Relaxed structures from a DFT study of these cases:
- an inhibitor layer of benzoic acid (bound by PhCOOH → C7H5O2* + ½ H2) on bare Mo(110)
- a full inhibitor layer of benzoic acid (bound by PhCOOH → C7H5O2* + ½ H2) on bare Mo(110)

They can include metastable forms and reference structures, such as a clean host or a free molecule. Learned potentials proposed many of the starting structures, and made any amorphous part.

A slab (C14H10Mo88O4), relaxed in r2SCAN+rVV10 with the first 44 atoms held:
116
Lattice="12.9631 0 0 -6.1003 11.8623 0 0 0 27.5" pbc="T T F"
Mo 6.482 0 6
Mo 9.15 0.539 6
Mo 11.819 1.078 6
Mo 1.525 1.618 6
Mo 4.194 2.157 6
Mo 6.863 2.696 6
Mo 9.532 3.235 6
Mo -0.762 3.774 6
Mo 1.906 4.314 6
Mo 4.575 4.853 6
Mo 7.244 5.392 6
Mo -3.05 5.931 6
Mo -0.381 6.47 6
Mo 2.288 7.01 6
Mo 4.957 7.549 6
Mo 7.625 8.088 6
Mo -2.669 8.627 6
Mo 0 9.166 6
Mo 2.669 9.706 6
Mo 5.338 10.245 6
Mo -4.957 10.784 6
Mo -2.288 11.323 6
Mo 0 0 8.223
Mo 2.669 0.539 8.223
Mo 5.338 1.078 8.223
Mo 8.007 1.618 8.223
Mo 10.676 2.157 8.223
Mo 0.381 2.696 8.223
Mo 3.05 3.235 8.223
Mo 5.719 3.774 8.223
Mo 8.388 4.314 8.223
Mo -1.906 4.853 8.223
Mo 0.763 5.392 8.223
Mo 3.431 5.931 8.223
Mo 6.1 6.47 8.223
Mo 8.769 7.01 8.223
Mo -1.525 7.549 8.223
Mo 1.144 8.088 8.223
Mo 3.813 8.627 8.223
Mo 6.482 9.166 8.223
Mo -3.813 9.706 8.223
Mo -1.144 10.245 8.223
Mo 1.525 10.784 8.223
Mo 4.194 11.323 8.223
Mo 11.815 1.072 10.444
Mo 1.534 1.617 10.44
Mo 4.203 2.161 10.449
Mo -0.769 3.762 10.446
Mo 4.551 4.877 10.405
Mo -0.375 6.467 10.444
Mo 2.284 7.02 10.432
Mo 7.628 8.071 10.428
Mo -0.005 9.16 10.442
Mo -2.288 11.33 10.446
Mo 6.487 0.005 10.476
Mo 9.168 0.56 10.465
Mo 6.869 2.686 10.489
Mo 9.521 3.229 10.493
Mo 1.905 4.32 10.452
Mo 7.245 5.379 10.467
Mo -3.042 5.925 10.453
Mo 4.955 7.561 10.486
Mo -2.68 8.626 10.456
Mo 2.684 9.718 10.471
Mo 5.353 10.254 10.494
Mo -4.97 10.769 10.454
Mo 2.737 0.54 12.549
Mo 0.726 5.418 12.546
Mo 1.481 10.781 12.522
Mo 0.4 2.703 12.631
Mo 3.038 3.239 12.63
Mo 5.676 3.801 12.582
Mo -1.897 4.897 12.58
Mo 6.134 6.494 12.618
Mo 8.789 6.972 12.577
Mo -1.522 7.559 12.591
Mo 1.114 8.076 12.585
Mo 3.688 8.614 12.608
Mo -3.799 9.687 12.564
Mo -1.147 10.225 12.598
Mo 0.084 0.027 12.666
Mo 5.299 0.983 12.667
Mo 7.93 1.65 12.681
Mo 10.7 2.136 12.694
Mo 8.492 4.357 12.65
Mo 3.431 5.962 12.72
Mo 6.544 9.127 12.694
Mo 4.202 11.32 12.699
O 8.026 3.113 14.432
O 3.889 9.863 14.419
O 6.479 1.475 14.462
C 6.719 2.798 14.488
C 5.165 10.18 14.631
C 4.31 3.395 14.716
C 6.036 5.182 14.675
O 6.078 9.269 14.732
C 10.496 0.709 14.79
C 0.288 1.516 14.815
C -0.766 2.501 14.801
C 5.71 3.772 14.772
C 3.286 4.405 14.835
C 4.991 6.18 14.782
C 5.466 11.586 14.769
C -0.01 0.114 14.884
C 10.82 2.101 14.917
H 4.078 2.386 15.041
H 7.036 5.463 14.989
C 3.62 5.793 14.954
H -0.526 3.504 15.137
H 5.273 7.172 15.123
H 9.523 0.393 15.151
H 1.268 1.822 15.166
H 2.314 4.102 15.209
H 10.1 2.769 15.367
H 2.933 6.469 15.444
H -5.419 11.288 15.352
